Relaxed structures from a DFT study of Bi on Si's site in Si3N4 (P63/m)

They can include metastable forms and reference structures, such as a clean host or a free molecule. Learned potentials proposed many of the starting structures, and made any amorphous part.

A periodic cell (BiN96Si71, charge +1), relaxed in HSE06:
168
Lattice="0 -13.1593 0 11.3963 -6.5797 0 -3.7988 6.5797 11.6104" pbc="T T T"
N 8.618 -15.338 0.738
Si 5.389 -14.681 0.73
Si 10.018 -14.32 0.748
N 5.199 -12.959 0.738
N 1.362 -11.191 0.73
Si -0.218 -10.489 0.733
N -0.001 -8.775 0.734
N 7.592 -8.772 0.721
N 4.813 -8.747 0.722
Si 1.588 -8.097 0.722
Si 9.181 -8.1 0.733
Si 6.214 -7.732 0.713
N 1.393 -6.371 0.708
N 9 -6.379 0.73
N 5.162 -4.604 0.694
Si 3.577 -3.904 0.706
N 1.015 -2.17 0.726
N 3.797 -2.195 0.725
Si 2.423 -1.15 0.734
N 8.938 -11.201 0.804
Si 7.357 -10.479 0.761
Si 5.999 -5.063 2.127
N 2.758 -4.402 2.146
N 10.367 -17.566 2.181
Si 7.806 -15.833 2.186
N 6.223 -15.131 2.181
N 2.388 -13.361 2.18
N 9.99 -13.366 2.193
Si 5.164 -12.009 2.189
Si 2.201 -11.638 2.175
Si 9.796 -11.646 2.23
N 3.79 -10.965 2.173
N 6.557 -10.98 2.205
Si 4.007 -9.251 2.169
N 2.426 -8.543 2.171
N 10.019 -8.546 2.18
N 6.192 -6.783 2.159
Si 1.364 -5.428 2.163
Si 8.969 -5.428 2.179
N -0.014 -4.386 2.177
N 7.588 -4.388 2.182
Si 0.205 -2.67 2.177
N 8.615 -15.332 3.637
Si 5.382 -14.681 3.626
Si 10.024 -14.316 3.638
N 5.2 -12.961 3.636
N 1.368 -11.184 3.623
Si -0.217 -10.487 3.626
Si 7.375 -10.486 3.646
N 0 -8.777 3.632
N 4.819 -8.754 3.617
N 7.597 -8.774 3.624
Si 1.59 -8.101 3.622
Si 9.186 -8.096 3.63
Si 6.219 -7.739 3.604
N 1.398 -6.378 3.614
N 8.995 -6.37 3.636
N 5.139 -4.62 3.552
Si 3.558 -3.898 3.591
N 1.013 -2.169 3.623
N 3.792 -2.191 3.626
Si 2.412 -1.148 3.626
N 8.955 -11.192 3.661
Si 5.993 -5.071 4.958
N 2.697 -4.357 5.026
Si 5.182 -12.015 5.085
Si 2.217 -11.63 5.062
N 3.808 -10.974 5.066
N 6.578 -10.996 5.095
Si 4.011 -9.262 5.063
N 2.436 -8.544 5.07
N -1.373 -6.771 5.075
N 6.197 -6.789 5.064
Si 1.343 -5.431 5.059
Si 8.974 -5.421 5.085
Si -1.598 -5.058 5.097
N -0.019 -4.381 5.084
N 7.574 -4.382 5.109
Si 0.212 -2.672 5.072
Si 7.805 -2.654 5.084
N -1.368 -1.965 5.075
N 6.214 -1.972 5.082
N 2.376 -0.193 5.071
N -1.025 2.185 5.087
N 5.012 -4.564 6.275
N 8.623 -15.247 6.513
N 5.221 -12.963 6.544
N 1.404 -11.162 6.51
Si -0.173 -10.47 6.512
Si 7.394 -10.511 6.54
N 0.023 -8.76 6.529
N 4.821 -8.777 6.513
N 7.618 -8.802 6.506
Si 1.616 -8.09 6.526
Si 9.196 -8.111 6.525
Si 6.231 -7.796 6.485
Si -1.336 -7.703 6.526
N 1.424 -6.365 6.523
N 9.019 -6.381 6.533
Si 3.459 -3.833 6.471
N 1.021 -2.176 6.528
N 3.768 -2.152 6.535
Si 5.373 -1.523 6.524
Si 2.39 -1.114 6.528
N 8.972 -11.208 6.55
Si 5.184 -12.006 7.987
N 3.812 -10.966 7.98
N 6.584 -10.99 7.991
Si 4.027 -9.255 7.982
N 2.452 -8.531 7.982
N 6.222 -6.948 7.982
N -1.364 -6.775 7.989
Si 1.38 -5.431 7.982
Si -1.578 -5.059 7.994
Bi 5.991 -4.939 7.983
N 0.01 -4.383 7.984
N 2.787 -4.392 7.981
N 7.877 -4.267 7.984
Si 0.212 -2.672 7.98
Si 7.888 -2.549 7.986
N 6.203 -2.062 7.985
N -1.371 -1.972 7.981
N 2.358 -0.176 7.976
Si -2.273 1.129 7.978
Si 2.216 1.546 7.971
N -0.913 2.157 7.974
Si 7.394 -10.512 9.444
N 0.023 -8.759 9.437
Si 1.616 -8.09 9.437
N 1.424 -6.365 9.441
N -2.423 -4.629 9.438
N 1.021 -2.176 9.43
N 3.769 -2.153 9.424
Si -2.2 -1.532 9.437
Si 5.373 -1.522 9.446
Si 2.391 -1.115 9.424
N -2.378 0.198 9.423
N 5.221 0.197 9.43
N 1.403 1.998 9.431
Si -0.174 2.691 9.437
N 4.821 -8.778 9.452
N 7.617 -8.802 9.462
Si 6.231 -7.797 9.479
Si -1.337 -7.701 9.453
Si 3.459 -3.834 9.491
N -2.774 4.493 9.46
N 5.012 -4.564 9.691
Si 5.184 -12.015 10.89
N 3.808 -10.975 10.894
N 6.582 -10.997 10.891
Si 4.011 -9.263 10.901
N 2.436 -8.546 10.893
N -1.375 -6.77 10.905
N 6.196 -6.79 10.9
Si 1.343 -5.43 10.905
Si -1.599 -5.056 10.897
N -0.019 -4.38 10.884
N 2.697 -4.357 10.936
N 7.573 -4.381 10.857
Si 0.212 -2.673 10.886
Si 7.805 -2.653 10.888
N -1.368 -1.965 10.886
N 6.214 -1.97 10.888
N 2.379 -0.194 10.879
Si -2.424 1.158 10.87
Si 2.218 1.528 10.874
N -1.029 2.187 10.86
Si 5.993 -5.071 11.007

A periodic cell (BiN96Si71, charge -1), relaxed in HSE06:
168
Lattice="0 -13.1593 0 11.3963 -6.5797 0 -3.7988 6.5797 11.6104" pbc="T T T"
N 8.546 -15.268 0.728
Si 5.396 -14.708 0.726
Si 10.078 -14.346 0.727
N 5.248 -12.988 0.727
N 1.368 -11.229 0.727
N 8.946 -11.189 0.726
Si 7.373 -10.495 0.727
Si -0.198 -10.414 0.727
N 4.899 -8.893 0.726
N -0.071 -8.801 0.726
N 7.617 -8.784 0.725
Si 9.184 -8.063 0.727
Si 6.251 -7.765 0.727
Bi 3.11 -7.095 0.725
N 8.954 -6.359 0.727
N 1.191 -6.167 0.724
N 5.156 -4.591 0.725
Si 3.558 -3.877 0.724
N 1.006 -2.164 0.724
N 3.788 -2.183 0.726
Si 2.408 -1.148 0.724
N 10.394 -17.607 2.185
Si 7.809 -15.819 2.17
N 6.201 -15.16 2.192
N 2.389 -13.379 2.181
N 9.968 -13.346 2.183
Si 5.202 -12.056 2.183
Si 2.194 -11.654 2.167
Si 9.759 -11.644 2.185
N 3.814 -11.049 2.191
N 6.575 -10.995 2.185
Si 4.091 -9.374 2.245
N 10.02 -8.477 2.176
N 6.145 -6.8 2.171
Si 8.983 -5.413 2.181
Si 1.254 -5.334 2.19
Si 6.008 -5.054 2.174
N 2.751 -4.397 2.18
N 7.592 -4.384 2.18
N -0.09 -4.301 2.228
Si 0.183 -2.616 2.181
N 2.629 -8.515 2.282
N 8.624 -15.332 3.626
Si 5.385 -14.7 3.641
Si 10.04 -14.311 3.607
N 5.225 -12.977 3.645
N 1.383 -11.188 3.627
N 8.944 -11.191 3.646
Si -0.206 -10.48 3.611
Si 7.373 -10.482 3.642
N 0.028 -8.77 3.637
N 7.617 -8.771 3.621
Si 1.622 -8.088 3.579
Si 9.19 -8.078 3.636
Si 6.238 -7.744 3.642
N 1.38 -6.35 3.604
N 8.973 -6.366 3.637
N 5.16 -4.624 3.625
Si 3.577 -3.915 3.631
N 1.013 -2.159 3.629
N 3.791 -2.203 3.642
Si 2.42 -1.154 3.632
N 4.926 -8.854 3.676
Si 5.179 -12.011 5.087
Si 2.21 -11.637 5.076
N 3.8 -10.97 5.09
N 6.58 -10.994 5.095
Si 4.021 -9.253 5.096
N 2.447 -8.524 5.075
N -1.404 -6.787 5.076
N 6.186 -6.785 5.083
Si 1.368 -5.435 5.073
Si 8.975 -5.418 5.082
Si -1.597 -5.065 5.082
Si 6.007 -5.061 5.079
N -0.006 -4.386 5.085
N 2.774 -4.413 5.08
N 7.594 -4.382 5.08
Si 0.208 -2.673 5.075
Si 7.818 -2.67 5.074
N -1.369 -1.957 5.079
N 6.225 -1.982 5.089
N 2.4 -0.203 5.081
N -1.016 2.174 5.074
N 8.621 -15.331 6.53
N 5.205 -12.958 6.538
N 1.371 -11.194 6.53
N 8.971 -11.191 6.537
Si -0.214 -10.487 6.524
Si 7.388 -10.487 6.542
N 0.005 -8.776 6.533
N 4.826 -8.755 6.548
N 7.604 -8.773 6.525
Si 1.599 -8.104 6.518
Si 9.195 -8.094 6.54
Si -1.37 -7.732 6.524
Si 6.225 -7.734 6.542
N 1.403 -6.38 6.526
N 8.998 -6.371 6.53
N 5.168 -4.615 6.527
Si 3.584 -3.913 6.528
N 1.024 -2.176 6.516
N 3.799 -2.197 6.536
Si 5.39 -1.521 6.536
Si 2.421 -1.155 6.528
Si 5.179 -11.998 7.985
N 3.796 -10.964 7.984
N 6.584 -10.985 7.991
Si 4.018 -9.249 7.996
N 2.426 -8.562 7.976
N -1.4 -6.784 7.978
N 6.195 -6.786 7.989
Si 1.376 -5.434 7.975
Si -1.589 -5.06 7.987
Si 6.001 -5.066 7.983
N 0.001 -4.39 7.976
N 2.778 -4.417 7.972
N 7.591 -4.384 7.972
Si 0.219 -2.674 7.969
Si 7.81 -2.673 7.977
N 6.229 -1.961 7.985
N -1.353 -1.94 7.982
N 2.386 -0.205 7.981
Si -2.429 1.148 7.985
Si 2.208 1.521 7.981
N -1.024 2.169 7.975
N -0.008 -8.782 9.423
N 4.826 -8.753 9.443
N 7.626 -8.769 9.424
Si 1.586 -8.121 9.421
Si -1.378 -7.733 9.426
N 1.425 -6.398 9.419
N -2.415 -4.609 9.437
N 5.145 -4.612 9.418
Si 3.573 -3.903 9.423
N 1.127 -2.274 9.387
N 3.818 -2.191 9.439
Si 5.392 -1.499 9.43
Si 2.439 -1.164 9.422
N 5.176 0.212 9.428
N 1.361 1.955 9.435
Si -0.222 2.666 9.426
N -2.786 4.421 9.426
Si 7.393 -10.48 9.453
Si 6.241 -7.732 9.457
Si -2.177 -1.506 9.48
N -2.419 0.231 9.454
N 7.508 -4.301 10.831
Si 0.291 -2.795 10.818
N -1.17 -1.935 10.777
Si 5.185 -11.993 10.884
N 3.793 -10.964 10.883
N 6.596 -11.027 10.879
Si 4.01 -9.239 10.898
N 2.402 -8.581 10.872
N -1.41 -6.8 10.879
N 6.169 -6.766 10.882
Si 1.403 -5.477 10.88
Si -1.605 -5.075 10.897
Si 5.961 -5.065 10.878
N 0.015 -4.469 10.874
N 2.776 -4.416 10.879
Si 7.781 -2.617 10.876
N 6.222 -1.898 10.888
N 2.346 -0.22 10.892
Si -2.544 1.246 10.869
Si 2.209 1.526 10.886
N -1.048 2.183 10.878

A periodic cell (BiN96Si71, charge -2, net moment 1 μB), relaxed in HSE06:
168
Lattice="0 -13.1593 0 11.3963 -6.5797 0 -3.7988 6.5797 11.6104" pbc="T T T"
N 8.617 -15.298 0.71
Si 5.389 -14.685 0.716
Si 10.031 -14.305 0.71
N 5.21 -12.97 0.707
N 1.355 -11.205 0.714
N 8.969 -11.187 0.73
Si -0.221 -10.489 0.719
Si 7.377 -10.467 0.746
N -0.001 -8.777 0.706
N 4.815 -8.775 0.745
N 7.591 -8.759 0.703
Si 1.59 -8.114 0.721
Si 9.18 -8.097 0.744
N 1.426 -6.382 0.73
N 9.019 -6.367 0.722
N 5.197 -4.487 0.695
Si 3.59 -3.887 0.724
N 1.026 -2.197 0.718
N 3.788 -2.175 0.729
Si 2.403 -1.156 0.724
Si 6.214 -7.694 0.801
N 3.768 -11.063 2.115
N 6.213 -6.635 2.087
Si 6.081 -4.978 2.125
N 10.381 -17.563 2.168
Si 7.83 -15.779 2.173
N 6.231 -15.107 2.171
N 2.335 -13.39 2.178
N 10.03 -13.37 2.16
Si 5.193 -12.028 2.168
Si 2.177 -11.674 2.168
Si 9.798 -11.649 2.186
N 6.578 -11.018 2.169
Si 3.991 -9.366 2.166
N 2.38 -8.632 2.169
N 10.055 -8.513 2.169
Si 1.379 -5.431 2.181
Si 8.973 -5.435 2.188
N 0.002 -4.394 2.176
N 2.79 -4.397 2.189
N 7.656 -4.317 2.17
Si 0.199 -2.672 2.176
N 8.607 -15.261 3.629
Si 5.399 -14.669 3.629
Si 10.026 -14.289 3.628
N 5.204 -12.961 3.627
N 8.95 -11.301 3.629
N 1.36 -11.211 3.628
Si -0.226 -10.511 3.628
Si 7.389 -10.428 3.627
N 4.729 -9.02 3.627
N -0.032 -8.795 3.629
N 7.678 -8.842 3.628
Si 1.552 -8.165 3.627
Si 9.121 -8.12 3.63
Bi 4.407 -6.875 3.629
N 1.396 -6.409 3.628
N 9.056 -6.36 3.63
N 5.245 -4.474 3.629
Si 3.603 -3.851 3.63
N 1.028 -2.212 3.63
N 3.798 -2.157 3.628
Si 2.39 -1.161 3.63
Si 5.193 -12.029 5.088
Si 2.177 -11.676 5.088
N 3.768 -11.063 5.139
N 6.577 -11.018 5.085
Si 3.991 -9.366 5.089
N 2.379 -8.633 5.086
N -1.366 -6.79 5.097
Si 1.379 -5.43 5.075
Si 8.973 -5.435 5.072
Si -1.598 -5.068 5.071
Si 6.08 -4.977 5.133
N 0.002 -4.394 5.081
N 2.791 -4.398 5.071
N 7.657 -4.317 5.091
Si 0.2 -2.672 5.084
Si 7.829 -2.62 5.083
N -1.341 -1.934 5.09
N 6.231 -1.948 5.086
N 2.335 -0.232 5.082
N -1.015 2.176 5.089
N 6.211 -6.635 5.166
N 8.616 -15.297 6.547
N 5.21 -12.97 6.547
N 1.355 -11.206 6.54
N 8.967 -11.188 6.527
Si -0.219 -10.49 6.537
Si 7.375 -10.466 6.508
N 4.815 -8.774 6.51
Si 1.59 -8.113 6.532
Si 9.181 -8.098 6.515
Si -1.365 -7.725 6.545
Si 6.214 -7.693 6.453
N 1.425 -6.382 6.525
N 9.019 -6.367 6.538
Si 3.591 -3.887 6.537
N 1.026 -2.199 6.542
N 3.788 -2.176 6.525
Si 5.387 -1.526 6.542
Si 2.402 -1.157 6.539
N -0.002 -8.776 6.556
N 7.59 -8.758 6.55
N 5.198 -4.487 6.564
Si 5.181 -12.006 7.984
N 3.799 -10.966 7.992
N 6.58 -10.985 7.977
Si 4.026 -9.249 7.968
N 2.431 -8.552 7.982
N -1.398 -6.776 7.993
N 6.164 -6.783 7.98
Si 1.382 -5.428 7.977
Si -1.596 -5.052 7.976
Si 6.001 -5.061 7.984
N 0 -4.392 7.98
N 2.784 -4.409 7.982
N 7.599 -4.384 7.991
Si 0.207 -2.676 7.986
Si 7.808 -2.67 7.987
N -1.373 -1.97 7.981
N 6.229 -1.962 7.994
N 2.38 -0.205 7.985
Si -2.423 1.152 7.982
Si 2.209 1.519 7.984
N -1.027 2.183 7.992
Si 7.38 -10.479 9.424
N 0.002 -8.769 9.442
N 4.821 -8.754 9.43
N 7.597 -8.767 9.437
Si 1.596 -8.099 9.43
Si -1.378 -7.73 9.438
Si 6.217 -7.723 9.416
N 1.411 -6.375 9.427
N -2.43 -4.606 9.43
N 5.172 -4.603 9.442
Si 3.588 -3.903 9.44
N 1.019 -2.181 9.434
N 3.796 -2.189 9.422
Si -2.207 -1.522 9.429
Si 5.387 -1.518 9.442
Si 2.413 -1.148 9.446
N -2.384 0.204 9.437
N 5.206 0.206 9.437
N 1.372 1.974 9.429
Si -0.21 2.674 9.437
N -2.778 4.408 9.437
Si 5.175 -12.007 10.889
N 3.798 -10.965 10.883
N 6.571 -10.978 10.875
Si 4.014 -9.252 10.878
N 2.433 -8.543 10.876
N -1.416 -6.781 10.886
N 6.201 -6.777 10.875
Si 1.384 -5.425 10.882
Si -1.591 -5.055 10.88
Si 6.002 -5.055 10.892
N 0 -4.387 10.871
N 2.782 -4.406 10.886
N 7.599 -4.39 10.886
Si 0.225 -2.668 10.897
Si 7.803 -2.675 10.886
N -1.37 -1.974 10.881
N 6.224 -1.967 10.889
N 2.362 -0.206 10.882
Si -2.418 1.15 10.888
Si 2.203 1.516 10.887
N -1.017 2.173 10.89

A periodic cell (BiN96Si71, charge +1), relaxed in DD-r2SCAN (24.8% exact exchange):
168
Lattice="0 -13.1054 0 11.3496 -6.5527 0 -3.7832 6.5527 11.5686" pbc="T T T"
N 8.58 -15.278 0.735
Si 5.365 -14.62 0.727
Si 9.974 -14.265 0.745
N 5.177 -12.905 0.735
N 1.358 -11.147 0.727
Si -0.215 -10.448 0.729
N -0.002 -8.74 0.731
N 4.791 -8.714 0.719
N 7.561 -8.738 0.719
Si 1.58 -8.062 0.719
Si 9.142 -8.065 0.73
Si 6.186 -7.704 0.71
N 8.963 -6.352 0.727
N 1.387 -6.343 0.705
N 5.143 -4.588 0.691
Si 3.565 -3.89 0.703
N 1.008 -2.164 0.723
N 3.781 -2.187 0.722
Si 2.411 -1.149 0.73
N 8.904 -11.158 0.8
Si 7.329 -10.438 0.758
Si 5.975 -5.046 2.119
N 2.748 -4.383 2.137
N 10.327 -17.494 2.173
Si 7.771 -15.769 2.177
N 6.195 -15.069 2.173
N 2.378 -13.31 2.171
N 9.948 -13.315 2.185
Si 5.144 -11.959 2.181
Si 2.193 -11.594 2.167
Si 9.756 -11.602 2.221
N 3.774 -10.921 2.165
N 6.532 -10.936 2.197
Si 3.987 -9.214 2.161
N 2.413 -8.508 2.162
N 9.975 -8.512 2.172
N 6.166 -6.759 2.151
Si 1.36 -5.405 2.155
Si 8.933 -5.405 2.171
N -0.014 -4.369 2.169
N 7.557 -4.371 2.173
Si 0.201 -2.66 2.169
N 5.12 -4.604 3.539
N 8.577 -15.272 3.624
Si 5.359 -14.619 3.612
Si 9.98 -14.26 3.624
N 5.178 -12.907 3.622
N 1.364 -11.141 3.61
N 8.921 -11.149 3.647
Si -0.214 -10.446 3.613
Si 7.347 -10.446 3.633
N 0 -8.742 3.619
N 4.796 -8.721 3.604
N 7.565 -8.739 3.611
Si 1.582 -8.067 3.608
Si 9.146 -8.062 3.616
Si 6.191 -7.71 3.591
N 1.391 -6.351 3.601
N 8.957 -6.343 3.623
Si 3.546 -3.884 3.577
N 1.007 -2.163 3.61
N 3.776 -2.184 3.612
Si 2.4 -1.147 3.613
Si 5.97 -5.054 4.94
Si 2.208 -11.587 5.043
N 3.791 -10.931 5.048
Si 3.991 -9.226 5.044
N 6.171 -6.765 5.046
Si 1.34 -5.407 5.041
N 2.689 -4.339 5.007
Si 5.162 -11.965 5.066
N 6.553 -10.951 5.076
N 2.423 -8.509 5.052
N -1.368 -6.748 5.057
Si 8.939 -5.398 5.066
Si -1.591 -5.041 5.078
N -0.019 -4.364 5.065
N 7.543 -4.366 5.089
Si 0.207 -2.662 5.054
Si 7.77 -2.644 5.065
N -1.365 -1.957 5.057
N 6.186 -1.964 5.063
N 2.366 -0.196 5.053
N -1.019 2.176 5.068
N 4.996 -4.546 6.253
Si 3.449 -3.82 6.447
N 8.585 -15.188 6.489
N 5.198 -12.909 6.52
N 8.938 -11.165 6.526
N 1.4 -11.119 6.487
Si 7.366 -10.47 6.516
Si -0.17 -10.428 6.488
N 7.586 -8.767 6.483
N 0.022 -8.725 6.505
N 4.798 -8.745 6.489
Si 1.608 -8.055 6.502
Si 9.157 -8.076 6.501
Si 6.204 -7.769 6.461
Si -1.333 -7.675 6.502
N 8.981 -6.354 6.509
N 1.418 -6.338 6.499
N 1.013 -2.168 6.504
N 3.752 -2.145 6.511
Si 5.349 -1.515 6.5
Si 2.378 -1.113 6.504
N 2.349 -0.179 7.947
Si -2.263 1.126 7.949
Si 2.207 1.535 7.942
N -0.909 2.149 7.945
Si 5.164 -11.957 7.958
N 3.795 -10.923 7.951
N 6.559 -10.946 7.962
Si 4.007 -9.219 7.953
N 2.439 -8.496 7.952
N 6.194 -6.924 7.953
N -1.359 -6.751 7.96
Si 1.376 -5.407 7.953
Si -1.57 -5.042 7.964
Bi 5.967 -4.926 7.954
N 0.01 -4.366 7.955
N 2.779 -4.374 7.952
N 7.842 -4.252 7.954
Si 0.208 -2.661 7.95
Si 7.853 -2.54 7.957
N 6.175 -2.052 7.956
N -1.368 -1.964 7.951
Si 7.367 -10.471 9.409
N 7.586 -8.768 9.427
N 0.022 -8.724 9.403
N 4.799 -8.746 9.417
Si 1.608 -8.055 9.403
Si 6.203 -7.769 9.444
Si -1.334 -7.673 9.418
N 1.418 -6.338 9.407
N -2.411 -4.612 9.404
N 1.013 -2.168 9.395
N 3.752 -2.146 9.39
Si -2.193 -1.524 9.402
Si 5.35 -1.515 9.411
Si 2.379 -1.115 9.39
N -2.37 0.199 9.389
N 5.199 0.197 9.396
N 1.399 1.987 9.396
Si -0.171 2.678 9.402
N -2.765 4.471 9.425
Si 3.449 -3.82 9.457
N 4.996 -4.545 9.654
N -0.019 -4.364 10.845
N 7.542 -4.365 10.819
Si 0.207 -2.662 10.847
Si 7.77 -2.643 10.849
N -1.365 -1.958 10.846
N 6.186 -1.962 10.848
N 2.369 -0.197 10.84
Si -2.413 1.154 10.831
Si 2.209 1.517 10.834
N -1.023 2.178 10.82
Si 5.164 -11.965 10.85
N 6.556 -10.953 10.851
N 3.792 -10.932 10.854
Si 3.991 -9.227 10.861
N 2.423 -8.511 10.853
N 6.169 -6.766 10.86
N -1.371 -6.746 10.865
Si 1.339 -5.407 10.866
Si -1.591 -5.039 10.857
N 2.689 -4.34 10.896
Si 5.969 -5.054 10.967

A periodic cell (BiN96Si71, charge -1), relaxed in DD-r2SCAN (24.8% exact exchange):
168
Lattice="0 -13.1054 0 11.3496 -6.5527 0 -3.7832 6.5527 11.5686" pbc="T T T"
N 8.511 -15.206 0.725
Si 5.373 -14.645 0.723
Si 10.037 -14.286 0.724
N 5.227 -12.932 0.724
N 1.366 -11.183 0.724
N 8.911 -11.144 0.724
Si 7.347 -10.453 0.724
Si -0.193 -10.372 0.724
N 4.877 -8.859 0.723
N -0.072 -8.764 0.723
N 7.586 -8.748 0.723
Si 9.146 -8.028 0.724
Si 6.224 -7.736 0.724
Bi 3.089 -7.071 0.722
N 8.919 -6.331 0.724
N 1.187 -6.136 0.721
N 5.138 -4.571 0.722
Si 3.546 -3.859 0.721
N 0.999 -2.154 0.721
N 3.773 -2.172 0.724
Si 2.397 -1.144 0.722
N 10.354 -17.532 2.177
Si 7.775 -15.753 2.161
N 6.174 -15.096 2.184
N 2.379 -13.326 2.173
N 9.928 -13.292 2.176
Si 5.184 -12.005 2.175
Si 2.186 -11.608 2.159
Si 9.72 -11.598 2.177
N 3.799 -11.004 2.184
N 6.551 -10.949 2.177
Si 4.071 -9.337 2.236
N 9.976 -8.442 2.168
N 6.122 -6.774 2.163
Si 8.948 -5.389 2.173
Si 1.25 -5.308 2.182
Si 5.984 -5.035 2.166
N 2.74 -4.374 2.171
N 7.561 -4.365 2.172
N -0.09 -4.282 2.22
Si 0.179 -2.604 2.174
N 2.613 -8.483 2.273
N 8.586 -15.27 3.613
Si 5.362 -14.637 3.627
Si 9.996 -14.254 3.595
N 5.204 -12.921 3.632
N 1.379 -11.143 3.614
N 8.911 -11.146 3.633
Si -0.202 -10.437 3.599
Si 7.346 -10.439 3.629
N 0.026 -8.733 3.624
N 7.584 -8.734 3.608
Si 1.612 -8.053 3.565
Si 9.15 -8.042 3.623
Si 6.21 -7.714 3.628
N 1.375 -6.321 3.59
N 8.937 -6.337 3.624
N 5.14 -4.606 3.611
Si 3.564 -3.898 3.617
N 1.006 -2.15 3.617
N 3.776 -2.193 3.628
Si 2.409 -1.151 3.619
N 4.9 -8.816 3.661
Si 5.16 -11.959 5.069
Si 2.202 -11.592 5.059
N 3.785 -10.925 5.072
N 6.554 -10.947 5.076
Si 4.001 -9.215 5.077
N 2.434 -8.488 5.056
N -1.398 -6.76 5.058
N 6.16 -6.76 5.064
Si 1.365 -5.41 5.054
Si 8.94 -5.394 5.063
Si -1.59 -5.046 5.063
Si 5.982 -5.043 5.06
N -0.006 -4.367 5.067
N 2.764 -4.393 5.061
N 7.562 -4.364 5.061
Si 0.204 -2.661 5.057
Si 7.783 -2.658 5.056
N 6.197 -1.972 5.071
N -1.366 -1.948 5.061
N 2.39 -0.204 5.063
N -1.01 2.167 5.056
N 8.583 -15.269 6.506
N 5.183 -12.902 6.514
N 1.367 -11.149 6.507
N 8.937 -11.146 6.513
Si -0.21 -10.445 6.5
Si 7.36 -10.444 6.518
N 0.005 -8.739 6.509
N 4.803 -8.72 6.523
N 7.573 -8.737 6.502
Si 1.591 -8.068 6.494
Si 9.156 -8.058 6.517
Si -1.367 -7.702 6.5
Si 6.197 -7.704 6.518
N 1.397 -6.351 6.502
N 8.961 -6.342 6.507
N 5.149 -4.597 6.503
Si 3.571 -3.897 6.504
N 1.018 -2.168 6.493
N 3.783 -2.187 6.512
Si 5.367 -1.512 6.512
Si 2.409 -1.152 6.505
N 2.414 -8.526 7.946
N -1.394 -6.758 7.949
Si 1.373 -5.409 7.946
N 0.001 -4.372 7.948
N 2.768 -4.396 7.943
N 7.56 -4.366 7.944
Si 0.215 -2.662 7.941
Si 7.774 -2.661 7.949
N -1.018 2.162 7.947
Si 5.159 -11.947 7.956
N 3.78 -10.919 7.955
N 6.558 -10.939 7.962
Si 3.999 -9.211 7.966
N 6.169 -6.76 7.959
Si -1.582 -5.041 7.958
Si 5.977 -5.047 7.953
N 6.201 -1.952 7.956
N -1.35 -1.93 7.954
N 2.377 -0.207 7.953
Si -2.417 1.146 7.957
Si 2.199 1.512 7.953
Si 7.365 -10.437 9.419
N -0.007 -8.746 9.389
N 4.804 -8.718 9.408
N 7.593 -8.733 9.39
Si 1.579 -8.085 9.387
Si -1.374 -7.703 9.392
Si 6.213 -7.701 9.422
N 1.419 -6.369 9.385
N -2.403 -4.59 9.403
N 5.127 -4.593 9.383
Si 3.562 -3.887 9.389
N 1.117 -2.263 9.354
N 3.801 -2.182 9.405
Si -2.171 -1.498 9.447
Si 5.368 -1.49 9.396
Si 2.426 -1.161 9.389
N -2.408 0.233 9.42
N 5.155 0.214 9.394
N 1.357 1.946 9.401
Si -0.219 2.655 9.393
N -2.777 4.403 9.392
N -1.17 -1.93 10.739
Si 5.165 -11.941 10.845
N 6.571 -10.98 10.84
N 3.778 -10.918 10.844
N 2.39 -8.544 10.832
N -1.405 -6.773 10.839
N 6.145 -6.739 10.841
Si 1.4 -5.453 10.841
Si 5.938 -5.045 10.839
N 0.016 -4.451 10.834
N 2.767 -4.397 10.84
N 7.477 -4.282 10.792
Si 0.287 -2.785 10.78
Si 7.746 -2.604 10.837
N 6.194 -1.89 10.848
Si -2.533 1.245 10.829
Si 2.201 1.518 10.848
N -1.043 2.179 10.839
Si 3.992 -9.2 10.858
Si -1.597 -5.056 10.857
N 2.339 -0.221 10.853
